Relaxed point defects in Ga2SeO6 (P42/mnm)

Each is one defect in a periodic cell, named by the atoms that it adds and removes. Nearby atoms may have rearranged, and its site needn't be the most stable one. Unless it was free, the lattice is the bulk crystal's, which may come from another functional.

One interstitial Se atom (Ga20O60Se11, charge +4), loosely relaxed in r2SCAN:
91
Lattice="4.462 0 8.6962 4.462 -8.924 0 8.924 4.462 0" pbc="T T T"
O 6.161 -7.74 0.003
O 7.6 -5.669 -0.001
Se 4.367 -4.415 0
O 2.926 -1.303 0.005
Se 3.316 0.338 -0.001
O 10.271 1.242 -0.001
Se 8.824 4.386 0.004
O 9.715 -5.363 1.348
O 5.165 -5.31 1.339
O 8.184 -3.573 1.335
O 12.69 -3.502 1.293
O 9.586 -0.923 1.284
O 8.12 0.917 1.331
O 9.69 3.581 1.344
O 3.63 -3.526 1.357
Ga 11.139 -2.208 1.418
Ga 6.655 -6.421 1.54
Ga 6.693 -2.464 1.529
Ga 2.134 -2.305 1.521
Ga 6.749 2.338 1.509
O 5.35 -0.963 1.558
O 3.543 1.007 1.56
Ga 4.388 -4.449 2.944
Ga 8.96 -4.437 2.933
Ga 13.418 -4.39 2.917
Ga 8.861 -0.041 2.895
O 5.875 -7.482 3.003
O 11.978 -5.762 3.009
O 10.365 -3.104 2.951
O 3.024 -1.362 2.976
O 7.484 -1.412 2.99
O 11.922 -1.334 2.958
Ga 4.439 0.021 3.025
O 10.288 1.342 3.026
O 5.877 1.388 2.966
O 7.474 -5.707 3.069
O 5.845 -3.153 3.057
Se 11.13 -6.656 4.329
O 9.799 -5.44 4.338
O 12.504 -3.439 4.32
Se 11.154 -2.237 4.31
O 9.804 -1 4.31
O 7.978 0.995 4.309
Se 11.137 2.25 4.346
O 9.847 3.513 4.327
O 8.006 -7.886 4.382
Se 6.658 -6.649 4.38
O 5.309 -5.447 4.372
O 8.013 -3.445 4.354
Se 6.681 -2.23 4.362
O 5.371 -0.957 4.383
O 12.427 0.987 4.366
O 11.967 -5.733 5.634
O 10.339 -3.18 5.621
O 7.447 -5.782 5.739
Ga 13.423 -4.435 5.749
O 5.833 -3.125 5.682
O 14.814 -3.089 5.733
O 7.472 -1.35 5.726
O 11.936 -1.404 5.688
Ga 8.908 0.016 5.666
O 10.325 1.399 5.717
O 5.864 1.452 5.702
O 11.986 3.155 5.666
Ga 8.852 -4.45 5.758
Ga 13.318 -0.035 5.775
Ga 4.49 0.078 5.797
Ga 11.155 -2.463 7.149
O 9.806 -0.969 7.131
O 7.999 1.001 7.133
Ga 11.12 -6.42 7.163
Ga 6.597 -2.3 7.182
Ga 11.215 2.344 7.173
O 14.181 -5.358 7.335
O 8.095 -3.523 7.343
Ga 15.598 -2.214 7.272
O 12.583 0.92 7.347
O 8.225 -7.962 7.406
O 9.628 -5.311 7.357
O 12.646 -3.573 7.353
O 5.229 -0.877 7.36
O 14.046 -0.92 7.398
O 7.49 -5.623 8.693
Se 13.445 -4.469 8.691
O 14.783 -3.261 8.693
O 10.211 -3.215 8.692
O 11.65 -1.145 8.688
Se 10.033 -0.301 8.692
Se 13.447 0.116 8.687
O 10.422 1.341 8.686
O 12.001 3.259 8.693

One interstitial Se atom (Ga20O60Se11, charge +5, atomic moments summing to 0.9 μB), loosely relaxed in r2SCAN:
91
Lattice="4.462 0 8.6962 4.462 -8.924 0 8.924 4.462 0" pbc="T T T"
O 3.122 -5.658 0.026
O 10.276 -3.184 0.043
O 7.567 -1.289 0.002
O 3.011 -1.066 0.05
O 7.549 3.171 0.012
O 5.892 -7.858 0.059
O 12.543 -3.651 1.297
O 5.314 -0.81 1.267
O 9.715 -0.828 1.338
Se 2.237 0.015 1.34
O 8.074 0.862 1.327
O 3.682 1.03 1.279
O 9.712 3.457 1.296
O 5.193 -5.351 1.363
O 9.741 -5.344 1.353
O 8.114 -3.657 1.367
O 3.744 -3.545 1.357
Ga 6.716 -2.3 1.433
Ga 6.811 -6.159 1.507
Ga 11.144 -2.158 1.458
Ga 11.033 1.698 1.485
Ga 6.681 2.227 1.485
O 5.98 -7.79 2.509
O 2.959 -1.086 2.494
Ga 4.458 -4.462 2.946
Ga 9.037 -4.413 2.937
Ga 4.648 -0.051 2.92
Ga 8.82 -0.042 2.9
O 11.953 -5.846 3
Ga 13.195 -4.422 2.964
O 5.897 -3.154 2.986
O 10.411 -3.092 2.993
O 7.438 -1.378 2.987
O 11.965 -1.327 2.994
O 5.858 1.383 3.005
O 7.597 -5.803 3.114
O 10.223 1.314 3.053
O 8.008 -7.964 4.312
O 5.414 -5.559 4.307
Se 6.694 -2.298 4.341
O 5.294 -1.066 4.343
O 9.791 -1.001 4.33
O 7.958 0.953 4.342
O 12.487 0.965 4.335
O 9.808 3.58 4.314
Se 11.15 -6.691 4.384
O 9.858 -5.435 4.379
O 8.049 -3.478 4.354
O 12.54 -3.393 4.37
Se 11.154 -2.182 4.355
Se 6.839 -6.621 4.518
Se 11.056 2.211 4.454
O 12.004 -5.822 5.692
O 5.878 -3.177 5.672
O 10.387 -3.099 5.698
O 7.429 -1.379 5.717
O 11.946 -1.333 5.698
Ga 8.857 -0.054 5.721
Ga 4.459 -0.017 5.748
O 5.878 1.361 5.741
O 10.272 1.365 5.731
O 7.58 -5.777 5.797
Ga 8.99 -4.403 5.803
Ga 13.426 -4.427 5.788
O 14.887 -3.086 5.753
Ga 13.352 -0.015 5.766
O 11.939 3.137 5.776
Ga 11.232 -6.653 7.233
Ga 6.595 -2.291 7.219
Ga 11.213 -2.293 7.245
Ga 11.158 2.237 7.246
O 8.106 -7.979 7.324
O 12.641 -3.572 7.345
Ga 15.569 -2.151 7.332
O 5.175 -0.895 7.337
O 9.738 -0.939 7.291
O 14.138 -0.882 7.328
O 12.528 0.844 7.332
O 8.191 0.876 7.318
O 9.729 -5.368 7.375
O 14.235 -5.303 7.354
O 8.142 -3.527 7.369
O 12.099 -5.688 8.641
Se 17.621 -4.498 8.58
Se 9.141 0.031 8.555
O 14.658 1.221 8.628
Se 8.936 -4.446 8.673
Se 13.458 -4.427 8.688
O 10.279 -3.244 8.694
Se 13.298 -0.043 8.668
O 10.288 1.29 8.68

One interstitial Se atom (Ga20O60Se11, charge +3, atomic moments summing to 0.9 μB), loosely relaxed in r2SCAN:
91
Lattice="4.462 0 8.6962 4.462 -8.924 0 8.924 4.462 0" pbc="T T T"
O 6.094 -7.704 0.003
Se 4.378 -4.404 0.002
O 2.947 -1.302 0.007
Se 3.306 0.383 0
O 10.249 1.262 0.002
Se 8.831 4.399 0.004
O 5.208 -5.273 1.336
O 9.73 -5.347 1.347
O 8.142 -3.61 1.329
O 12.66 -3.514 1.3
O 9.615 -0.912 1.292
O 8.107 0.892 1.333
O 9.706 3.605 1.346
O 3.615 -3.542 1.362
Ga 11.14 -2.21 1.416
Ga 6.697 -2.43 1.542
Ga 2.152 -2.278 1.511
Ga 6.734 2.315 1.491
Ga 6.65 -6.458 1.555
O 5.473 -0.883 1.673
O 3.415 0.923 1.682
Ga 4.399 -4.451 2.946
Ga 8.948 -4.433 2.929
Ga 13.41 -4.4 2.914
O 10.336 -3.079 2.942
Ga 8.872 -0.035 2.895
O 5.797 -7.429 3.03
O 11.993 -5.786 2.988
O 7.556 -1.462 3.02
O 3.056 -1.401 2.994
O 11.967 -1.369 2.95
Ga 4.445 0.019 3.028
O 5.835 1.435 2.972
O 10.27 1.375 3.014
O 7.488 -5.735 3.073
O 5.834 -3.133 3.063
Se 11.124 -6.646 4.316
O 9.83 -5.39 4.328
O 12.458 -3.492 4.31
Se 11.161 -2.239 4.302
O 9.865 -0.958 4.296
O 7.937 0.966 4.289
Se 11.137 2.248 4.346
O 9.877 3.549 4.324
O 7.946 -7.929 4.398
Se 6.651 -6.647 4.389
O 5.354 -5.393 4.382
O 7.981 -3.496 4.362
Se 6.686 -2.24 4.374
O 5.412 -0.927 4.401
O 12.397 0.948 4.368
O 11.977 -5.754 5.628
O 10.323 -3.152 5.618
O 10.255 -7.423 5.67
O 7.475 -5.807 5.749
Ga 13.414 -4.436 5.745
O 5.819 -3.099 5.704
O 14.766 -3.054 5.742
O 12.014 -1.457 5.662
O 7.514 -1.396 5.717
Ga 8.904 0.018 5.663
O 10.295 1.437 5.7
O 12.006 3.123 5.677
Ga 8.863 -4.452 5.761
Ga 13.327 -0.025 5.778
Ga 4.479 0.073 5.798
O 9.929 -0.889 7.012
O 7.873 0.919 7.013
Ga 11.112 -6.456 7.148
Ga 11.161 -2.43 7.137
Ga 6.617 -2.273 7.199
Ga 11.2 2.32 7.182
O 14.197 -5.344 7.329
O 8.081 -3.538 7.344
Ga 15.596 -2.213 7.275
O 12.57 0.897 7.345
O 8.195 -7.973 7.398
O 9.668 -5.276 7.361
O 12.603 -3.614 7.355
O 5.245 -0.852 7.359
O 14.073 -0.909 7.393
O 12.098 -5.741 8.694
O 7.522 -5.64 8.695
Se 13.434 -4.481 8.688
O 14.751 -3.245 8.692
O 10.175 -3.147 8.693
O 11.71 -1.18 8.687
Se 10.043 -0.34 8.69
Se 13.445 0.108 8.688
O 10.405 1.344 8.684
O 12.028 3.242 8.689

O in place of one Ga atom (Ga19O61Se10, charge +1), loosely relaxed in r2SCAN:
90
Lattice="4.462 0 8.6962 4.462 -8.924 0 8.924 4.462 0" pbc="T T T"
O 5.699 -7.639 0.004
O 3.197 -5.832 0.032
O 7.643 -5.751 0.003
Se 4.485 -4.487 0.009
O 10.281 -3.185 0.033
Se 4.471 -0.018 0
O 7.673 3.213 0.002
O 3.621 -3.653 1.332
O 8.105 -3.602 1.327
O 5.318 -0.841 1.343
O 3.618 0.816 1.338
O 8.04 0.872 1.297
O 9.772 3.641 1.255
Ga 6.703 -6.72 1.45
O 5.314 -5.321 1.363
O 9.777 -5.278 1.354
Ga 2.21 -2.217 1.444
Ga 6.704 -2.218 1.422
O 9.69 -0.777 1.363
Ga 6.659 2.242 1.433
Ga 11.012 -2.076 1.454
O 12.432 -3.529 1.859
Ga 8.897 -4.46 2.902
Ga 4.485 -4.428 2.911
O 12.905 -4.033 2.95
Ga 4.438 -0.031 2.896
Ga 8.82 0.136 2.888
O 5.928 -7.537 3.013
O 7.56 -5.845 2.993
O 5.875 -3.065 2.977
O 10.217 -2.966 3.019
O 3.113 -1.446 2.976
O 7.556 -1.387 2.98
O 11.905 -1.304 3.022
O 5.816 1.383 2.999
O 10.328 1.362 2.977
O 7.518 2.988 3.003
O 12.446 -3.533 4.173
O 8.002 -7.995 4.342
Se 6.699 -6.709 4.33
Se 11.129 -6.683 4.341
O 5.399 -5.416 4.335
O 9.871 -5.368 4.336
O 7.979 -3.533 4.344
Se 6.709 -2.224 4.335
Se 10.964 -2.04 4.339
O 5.438 -0.936 4.329
O 12.452 0.923 4.348
Se 11.151 2.232 4.349
O 9.955 3.449 4.341
O 9.773 -0.839 4.359
O 7.937 0.944 4.377
O 10.327 -3.062 5.649
O 11.99 -1.421 5.645
O 7.53 -5.89 5.709
O 11.998 -5.804 5.676
Ga 13.547 -4.612 5.734
O 5.882 -3.082 5.682
O 14.757 -3.086 5.686
O 7.571 -1.416 5.691
Ga 4.461 -0.01 5.723
O 10.34 1.349 5.725
O 5.844 1.428 5.708
O 12.054 3.023 5.718
Ga 8.906 -4.503 5.769
Ga 13.425 0.007 5.758
Ga 8.87 0.066 5.823
Ga 6.772 -2.299 7.238
Ga 11.177 -2.261 7.247
O 5.403 -0.894 7.217
Ga 11.172 2.203 7.25
O 8.145 -8.147 7.345
Ga 11.174 -6.653 7.25
O 9.77 -5.316 7.34
O 8.091 -3.686 7.339
O 12.606 -3.639 7.293
Ga 15.634 -2.275 7.264
O 14.228 -0.851 7.337
O 9.76 -0.84 7.327
O 12.554 0.834 7.313
O 14.274 -5.315 7.371
O 8.05 0.841 7.368
Se 4.648 -0.171 8.564
Se 13.394 -4.462 8.684
O 10.226 -3.189 8.682
O 7.658 -1.322 8.685
O 12.099 -1.291 8.663
Se 13.37 0.018 8.662
O 10.205 1.296 8.687
O 14.673 1.285 8.674

O in place of one Ga atom (Ga19O61Se10, charge -1), loosely relaxed in r2SCAN:
90
Lattice="4.462 0 8.6962 4.462 -8.924 0 8.924 4.462 0" pbc="T T T"
O 5.728 -7.612 0.002
O 3.207 -5.835 0.044
O 7.654 -5.765 0.012
Se 4.473 -4.483 0.023
O 5.739 -3.173 0.01
O 9.848 3.61 1.222
O 9.799 -5.272 1.328
O 8.094 -3.613 1.331
O 3.619 0.82 1.343
O 8.066 0.831 1.333
O 5.319 -5.304 1.371
O 12.361 -3.773 1.426
O 3.612 -3.654 1.351
Ga 2.217 -2.226 1.449
Ga 6.7 -2.227 1.436
O 5.327 -0.818 1.351
O 9.736 -0.805 1.356
Ga 6.664 2.201 1.386
Ga 6.681 -6.729 1.477
Ga 11.044 -2.152 1.48
O 12.596 -4.279 2.586
Ga 4.455 -4.464 2.935
Ga 8.927 -4.441 2.89
Ga 4.442 -0.024 2.905
Ga 8.913 0.042 2.913
O 7.582 3.002 2.893
O 5.881 -7.499 3.041
O 7.587 -5.822 2.99
O 5.86 -3.064 2.987
O 10.276 -3.03 3.025
O 3.108 -1.426 2.977
O 7.547 -1.39 2.987
O 11.972 -1.375 3.002
O 5.849 1.405 2.994
O 10.332 1.37 2.983
O 8.025 -7.982 4.336
Se 6.696 -6.693 4.318
O 9.913 -5.36 4.332
O 7.971 -3.527 4.344
Se 6.706 -2.229 4.343
O 5.441 -0.926 4.335
O 9.84 -0.913 4.339
O 12.453 0.95 4.344
O 7.967 0.963 4.344
O 9.936 3.466 4.35
Se 11.138 -6.681 4.36
O 5.414 -5.374 4.371
Se 11.15 -2.198 4.403
Se 11.135 2.257 4.351
O 12.407 -3.334 4.543
Ga 13.445 -4.46 5.644
O 7.568 -5.868 5.699
O 12.011 -5.831 5.674
O 5.869 -3.067 5.698
O 14.824 -3.074 5.702
O 7.559 -1.398 5.695
Ga 4.457 0.002 5.749
O 5.853 1.426 5.708
O 10.342 1.357 5.727
O 12.058 3.036 5.712
Ga 8.927 -4.456 5.781
O 10.224 -3.003 5.752
O 11.897 -1.264 5.762
Ga 8.948 0.005 5.786
Ga 13.374 0.009 5.78
Ga 6.742 -2.272 7.25
Ga 11.156 2.247 7.237
O 8.125 -8.135 7.346
Ga 11.183 -6.664 7.27
O 14.237 -5.28 7.315
O 12.551 -3.634 7.323
Ga 15.651 -2.256 7.26
Ga 11.164 -2.242 7.269
O 5.389 -0.853 7.25
O 14.241 -0.838 7.342
O 8.06 0.822 7.337
O 12.553 0.842 7.346
O 9.774 -5.302 7.35
O 8.064 -3.686 7.362
O 9.765 -0.832 7.36
Se 4.61 -0.127 8.631
Se 13.391 -4.454 8.658
O 14.681 -3.148 8.694
O 7.683 -1.333 8.689
O 12.107 -1.296 8.692
Se 8.92 -0.014 8.689
Se 13.382 0.009 8.676
O 10.188 1.304 8.671
O 14.681 1.275 8.686
O 12.138 3.133 8.661

O in place of one Ga atom (Ga19O61Se10, charge -3), loosely relaxed in r2SCAN:
90
Lattice="4.462 0 8.6962 4.462 -8.924 0 8.924 4.462 0" pbc="T T T"
Se 4.467 -0.013 0.004
O 10.25 1.232 -0.001
O 5.771 1.258 0.007
Se 8.945 4.452 0.062
O 12.553 -3.571 1.188
O 5.282 -5.314 1.347
O 9.764 -5.302 1.323
O 3.638 -3.585 1.338
O 8.103 -3.608 1.33
O 9.757 -0.892 1.345
O 3.631 0.828 1.347
O 8.096 0.817 1.322
O 9.759 3.613 1.298
Ga 6.657 -6.732 1.449
Ga 11.214 -2.291 1.428
Ga 2.166 -2.167 1.448
Ga 6.701 -2.238 1.429
O 5.299 -0.871 1.352
Ga 6.709 2.241 1.436
Ga 4.451 -4.465 2.901
Ga 8.948 -4.459 2.889
Ga 4.437 -0.029 2.915
Ga 8.908 0.049 2.882
O 5.929 -7.521 3.026
O 7.575 -5.801 2.961
O 5.87 -3.088 2.982
O 10.306 -3.058 2.981
O 3.121 -1.445 2.982
O 7.534 -1.388 2.976
O 11.924 -1.307 2.966
O 5.816 1.315 2.973
O 10.378 1.316 2.979
O 7.521 2.928 2.992
O 12.786 -3.945 3.455
Se 6.721 -6.705 4.305
O 5.39 -5.397 4.347
O 9.863 -5.402 4.338
O 8 -3.506 4.335
Se 6.702 -2.237 4.347
O 5.42 -0.968 4.35
O 9.764 -0.922 4.34
O 12.489 0.94 4.349
Se 6.695 2.208 4.295
O 9.959 3.385 4.343
O 8.043 -7.991 4.36
Se 11.043 -2.097 4.363
O 7.991 0.901 4.36
Se 11.174 2.211 4.365
O 12.55 -3.222 4.568
O 7.528 -5.838 5.694
O 12.003 -5.827 5.655
Ga 13.517 -4.597 5.685
O 5.878 -3.098 5.707
O 14.816 -3.115 5.68
O 10.247 -3.035 5.742
O 7.537 -1.395 5.712
O 10.378 1.296 5.745
O 5.885 1.389 5.692
O 12.065 3.014 5.731
Ga 8.925 -4.465 5.774
O 11.885 -1.255 5.76
Ga 4.483 -0.018 5.797
Ga 8.905 0.029 5.815
Ga 13.399 -0.021 5.781
Ga 11.164 -6.667 7.24
Ga 15.659 -2.288 7.235
O 8.12 -8.091 7.289
O 14.23 -5.355 7.325
O 9.751 -5.303 7.331
O 12.57 -3.651 7.284
O 8.089 -3.603 7.332
Ga 11.168 -2.262 7.256
Ga 6.679 -2.225 7.267
O 5.317 -0.856 7.321
O 14.233 -0.893 7.325
O 8.098 0.865 7.347
Ga 11.192 2.198 7.267
O 9.741 -0.863 7.355
O 12.596 0.825 7.354
O 10.271 -7.625 8.662
O 7.604 -5.71 8.67
O 12.09 -5.741 8.692
Se 8.904 -4.454 8.694
Se 13.382 -4.465 8.656
O 10.24 -3.195 8.692
O 14.671 -3.191 8.663
O 7.64 -1.289 8.692
O 12.093 -1.304 8.681
Se 13.42 -0.04 8.686
O 12.078 3.141 8.679

O in place of one Ga atom (Ga19O61Se10, charge -2, atomic moments summing to 0.9 μB), loosely relaxed in r2SCAN:
90
Lattice="4.462 0 8.6962 4.462 -8.924 0 8.924 4.462 0" pbc="T T T"
O 7.628 -5.736 0.007
Se 4.478 -0.008 0.004
O 5.78 1.256 0.015
Se 8.944 4.455 0.045
O 12.544 -3.547 1.144
O 5.272 -5.318 1.346
O 9.768 -5.293 1.34
O 3.638 -3.588 1.339
O 8.103 -3.606 1.34
O 9.759 -0.883 1.35
O 3.645 0.835 1.347
O 8.1 0.827 1.322
O 9.751 3.624 1.292
Ga 6.653 -6.74 1.449
Ga 11.199 -2.279 1.414
Ga 2.164 -2.152 1.447
Ga 6.702 -2.233 1.431
O 5.303 -0.868 1.353
Ga 6.717 2.257 1.449
Ga 4.457 -4.455 2.901
Ga 8.934 -4.467 2.9
Ga 4.445 -0.023 2.914
Ga 8.905 0.058 2.882
O 5.934 -7.536 3.028
O 11.972 -5.94 3.024
O 7.56 -5.81 2.972
O 5.877 -3.083 2.989
O 10.297 -3.044 3
O 3.116 -1.437 2.991
O 7.539 -1.387 2.986
O 11.943 -1.352 2.992
O 5.83 1.331 2.983
O 10.375 1.329 2.982
O 12.765 -3.925 3.348
Se 6.715 -6.711 4.303
O 5.38 -5.419 4.34
O 7.998 -3.503 4.339
Se 6.705 -2.231 4.348
O 5.423 -0.966 4.347
O 9.788 -0.908 4.343
O 12.484 0.931 4.348
Se 6.692 2.211 4.315
O 8.036 -7.981 4.357
O 9.86 -5.394 4.353
Se 11.028 -2.102 4.356
O 7.993 0.912 4.359
Se 11.17 2.216 4.365
O 9.953 3.393 4.355
O 12.441 -3.418 4.524
O 7.513 -5.845 5.683
O 12.011 -5.844 5.674
Ga 13.551 -4.623 5.734
O 5.886 -3.093 5.699
O 14.798 -3.106 5.673
O 10.259 -3.027 5.71
O 7.543 -1.392 5.706
O 11.927 -1.325 5.718
O 10.383 1.301 5.743
O 5.884 1.39 5.694
O 12.061 3.015 5.727
Ga 8.911 -4.47 5.777
Ga 4.482 -0.02 5.79
Ga 8.903 0.039 5.818
Ga 13.41 -0.017 5.774
Ga 11.166 -6.667 7.249
Ga 15.656 -2.289 7.234
O 8.12 -8.092 7.282
O 9.749 -5.297 7.333
O 12.573 -3.66 7.286
O 8.103 -3.591 7.332
Ga 11.173 -2.264 7.258
Ga 6.686 -2.219 7.267
O 5.315 -0.855 7.316
O 14.233 -0.889 7.323
O 12.594 0.814 7.345
Ga 11.202 2.191 7.273
O 14.241 -5.359 7.359
O 9.755 -0.859 7.35
O 8.112 0.87 7.355
O 10.276 -7.629 8.658
O 7.595 -5.693 8.663
Se 8.905 -4.453 8.694
Se 13.38 -4.465 8.674
O 10.243 -3.198 8.692
O 14.658 -3.183 8.664
O 7.645 -1.28 8.693
O 12.1 -1.305 8.681
Se 13.423 -0.034 8.685
O 14.712 1.239 8.692
O 12.084 3.146 8.681

O in place of one Se atom (Ga20O61Se9, charge -2), loosely relaxed in r2SCAN:
90
Lattice="4.462 0 8.6962 4.462 -8.924 0 8.924 4.462 0" pbc="T T T"
Se 4.46 -0.009 0.004
O 5.799 1.305 0.005
O 7.631 3.157 0.003
O 8.565 4.115 0.007
O 3.603 -3.584 1.342
Ga 6.66 -6.717 1.387
O 9.824 -5.275 1.363
O 5.294 -5.237 1.353
O 8.116 -3.592 1.363
Ga 11.188 -2.255 1.427
Ga 2.195 -2.198 1.425
Ga 6.707 -2.237 1.426
O 9.76 -0.852 1.354
O 5.325 -0.844 1.354
O 8.093 0.847 1.358
O 3.696 0.852 1.365
O 12.416 -3.64 1.486
Ga 6.647 2.181 1.505
O 9.736 3.482 1.493
Ga 13.391 -4.456 2.829
Ga 8.93 -4.471 2.902
Ga 4.444 -4.441 2.897
Ga 4.459 -0.02 2.937
Ga 8.929 -0.009 2.917
O 5.858 -7.528 2.988
O 7.531 -5.857 2.958
O 11.968 -5.886 3.03
O 5.86 -3.064 2.979
O 10.279 -3.039 3.016
O 3.085 -1.412 2.999
O 7.53 -1.384 2.987
O 11.971 -1.366 3.001
O 10.347 1.339 3.008
O 5.837 1.363 3.034
O 7.975 -7.986 4.345
Se 6.692 -6.696 4.32
O 5.397 -5.395 4.309
O 7.987 -3.516 4.323
O 12.426 -3.525 4.338
Se 6.688 -2.233 4.34
Se 11.153 -2.236 4.343
O 12.458 0.938 4.348
Se 11.147 2.221 4.333
O 9.852 3.5 4.338
Se 11.149 -6.699 4.385
O 9.854 -5.401 4.358
O 5.405 -0.959 4.353
O 9.858 -0.947 4.357
O 7.983 0.929 4.359
O 11.99 -5.856 5.73
O 7.509 -5.82 5.669
O 5.888 -3.119 5.667
O 10.312 -3.063 5.701
O 14.737 -3.033 5.656
O 7.552 -1.413 5.685
O 11.991 -1.385 5.696
O 5.857 1.39 5.705
O 10.307 1.354 5.677
O 11.97 3.036 5.677
Ga 13.388 -4.463 5.758
Ga 8.899 -4.437 5.78
Ga 8.918 -0.022 5.79
Ga 13.4 -0.016 5.764
Ga 4.46 0.002 5.866
O 7.951 -8.097 7.201
Ga 15.648 -2.256 7.237
O 5.274 -0.981 7.199
Ga 11.111 2.182 7.203
Ga 11.12 -6.707 7.306
O 14.283 -5.274 7.318
O 9.756 -5.233 7.325
O 8.065 -3.581 7.339
O 12.576 -3.594 7.311
Ga 6.651 -2.199 7.251
Ga 11.166 -2.242 7.253
O 14.224 -0.851 7.328
O 9.793 -0.842 7.348
O 12.557 0.849 7.332
O 8.157 0.858 7.339
O 10.334 -7.516 8.693
O 7.625 -5.721 8.685
O 12.18 -5.68 8.691
Se 8.907 -4.444 8.688
Se 13.414 -4.44 8.684
O 10.218 -3.15 8.69
O 14.653 -3.143 8.686
O 7.645 -1.273 8.691
O 12.105 -1.279 8.689
Se 13.402 -0.004 8.689
O 14.684 1.247 8.691

O in place of one Se atom (Ga20O61Se9, charge -1, atomic moments summing to 0.8 μB), loosely relaxed in r2SCAN:
90
Lattice="4.462 0 8.6962 4.462 -8.924 0 8.924 4.462 0" pbc="T T T"
Se 4.444 -0.027 0.004
O 5.754 1.3 0.001
O 7.607 3.136 0.002
O 8.557 4.076 0.004
O 5.289 -5.3 1.338
O 3.621 0.834 1.346
Ga 6.733 -6.64 1.443
O 9.805 -5.283 1.352
O 3.626 -3.599 1.351
O 8.108 -3.607 1.352
Ga 2.198 -2.226 1.433
Ga 6.699 -2.234 1.429
Ga 11.183 -2.245 1.434
O 9.747 -0.86 1.351
O 5.306 -0.832 1.359
O 8.083 0.841 1.352
O 12.496 -3.557 1.475
Ga 6.634 2.164 1.492
O 9.794 3.529 1.492
Ga 13.386 -4.45 2.832
Ga 4.449 -4.453 2.906
Ga 8.946 -4.447 2.907
Ga 4.435 -0.025 2.939
Ga 8.928 -0.015 2.913
O 5.881 -7.512 2.981
O 11.967 -5.881 3.001
O 7.557 -5.832 2.988
O 5.857 -3.075 2.977
O 10.288 -3.04 3.01
O 3.079 -1.418 3.001
O 7.52 -1.386 2.986
O 11.967 -1.357 3.005
O 10.34 1.34 3.01
O 5.819 1.362 3.022
Se 6.696 -6.691 4.335
O 5.399 -5.4 4.318
O 7.991 -3.51 4.328
O 12.435 -3.515 4.334
Se 6.683 -2.237 4.341
Se 11.154 -2.233 4.343
O 7.975 0.932 4.345
Se 11.142 2.221 4.34
O 9.858 3.51 4.33
O 7.979 -7.98 4.354
O 9.866 -5.398 4.353
O 5.396 -0.961 4.354
O 9.851 -0.954 4.36
O 12.45 0.939 4.355
Se 6.687 2.227 4.357
O 7.51 -5.817 5.676
O 12.016 -5.835 5.692
O 5.884 -3.125 5.671
O 10.319 -3.074 5.707
O 14.745 -3.033 5.667
O 7.539 -1.415 5.688
O 11.986 -1.389 5.702
O 5.877 1.41 5.707
O 10.283 1.358 5.682
O 11.962 3.043 5.693
Ga 8.911 -4.449 5.775
Ga 13.405 -4.443 5.75
Ga 8.895 -0.023 5.78
Ga 13.393 -0.015 5.77
Ga 4.461 -0.002 5.862
O 8.032 -8.015 7.202
Ga 11.195 -6.632 7.245
Ga 15.641 -2.249 7.243
O 5.33 -0.941 7.201
Ga 11.098 2.169 7.205
O 9.752 -5.294 7.344
O 14.264 -5.282 7.326
O 8.09 -3.598 7.334
O 12.569 -3.609 7.322
Ga 6.655 -2.233 7.251
Ga 11.159 -2.239 7.256
O 14.211 -0.857 7.333
O 9.768 -0.832 7.342
O 12.548 0.844 7.338
O 8.081 0.837 7.355
O 10.336 -7.546 8.69
O 7.613 -5.705 8.687
O 12.16 -5.701 8.689
Se 8.904 -4.451 8.692
Se 13.419 -4.435 8.683
O 10.219 -3.171 8.692
O 14.673 -3.157 8.688
O 7.648 -1.299 8.693
O 12.086 -1.283 8.69
Se 13.391 -0.011 8.69
O 14.682 1.245 8.694

O in place of one Se atom (Ga20O61Se9, charge -3, atomic moments summing to 0.9 μB), loosely relaxed in r2SCAN:
90
Lattice="4.462 0 8.6962 4.462 -8.924 0 8.924 4.462 0" pbc="T T T"
Se 4.465 -0.006 0.01
Se 8.946 -0.009 0.007
O 10.232 1.23 0.005
O 5.793 1.29 0.009
O 7.595 3.099 0.013
O 8.541 4.109 0.007
O 5.288 -5.234 1.343
O 3.614 -3.573 1.349
Ga 6.656 -6.727 1.377
O 9.805 -5.28 1.36
O 12.41 -3.713 1.443
O 8.106 -3.593 1.362
Ga 11.215 -2.301 1.412
Ga 6.706 -2.234 1.432
O 9.767 -0.876 1.357
O 5.324 -0.848 1.362
O 8.097 0.827 1.371
O 3.694 0.853 1.37
Ga 2.217 -2.206 1.457
Ga 6.672 2.197 1.495
O 9.867 3.487 1.585
Ga 13.42 -4.482 2.802
O 7.518 -5.838 2.937
Ga 8.923 -4.473 2.9
Ga 4.437 -4.438 2.896
Ga 4.459 -0.018 2.942
Ga 8.95 -0.016 2.921
O 5.836 -7.504 2.977
O 11.98 -5.885 3.032
O 5.853 -3.053 2.986
O 10.277 -3.049 3.005
O 3.139 -1.451 3.044
O 7.528 -1.37 2.992
O 11.974 -1.383 2.989
O 10.381 1.304 3.046
O 5.846 1.36 3.023
O 7.962 -7.967 4.32
Se 6.678 -6.681 4.3
O 5.385 -5.373 4.294
O 7.993 -3.491 4.321
O 12.417 -3.546 4.319
Se 11.159 -2.254 4.334
Se 6.683 -2.216 4.347
O 9.845 -5.407 4.355
O 9.861 -0.966 4.364
O 5.412 -0.94 4.372
O 8.005 0.929 4.36
O 12.462 0.919 4.368
Se 6.696 2.224 4.374
Se 11.157 2.216 4.359
O 9.868 3.492 4.358
O 7.466 -5.768 5.625
O 14.692 -2.997 5.621
O 11.988 -5.854 5.727
Ga 13.39 -4.46 5.748
O 5.893 -3.111 5.676
O 10.315 -3.078 5.698
O 7.545 -1.401 5.699
O 11.999 -1.404 5.691
O 10.321 1.347 5.707
O 5.873 1.385 5.688
O 11.986 3.034 5.691
Ga 8.887 -4.436 5.775
Ga 8.927 -0.019 5.795
Ga 13.403 -0.016 5.768
Ga 4.432 0.031 5.891
O 7.96 -7.952 7.101
Ga 15.627 -2.236 7.207
O 5.213 -0.971 7.24
Ga 11.133 2.21 7.226
Ga 11.107 -6.717 7.301
O 14.266 -5.273 7.31
O 9.747 -5.234 7.317
O 8.057 -3.57 7.337
O 12.567 -3.595 7.304
Ga 6.613 -2.163 7.272
Ga 11.164 -2.243 7.251
O 14.219 -0.859 7.326
O 9.799 -0.842 7.345
O 12.56 0.829 7.342
O 8.158 0.857 7.341
O 10.328 -7.523 8.688
O 7.609 -5.699 8.691
O 12.163 -5.683 8.684
Se 8.898 -4.443 8.68
Se 13.408 -4.442 8.678
O 10.217 -3.151 8.689
O 14.639 -3.144 8.676
O 7.665 -1.278 8.688
O 12.104 -1.287 8.69
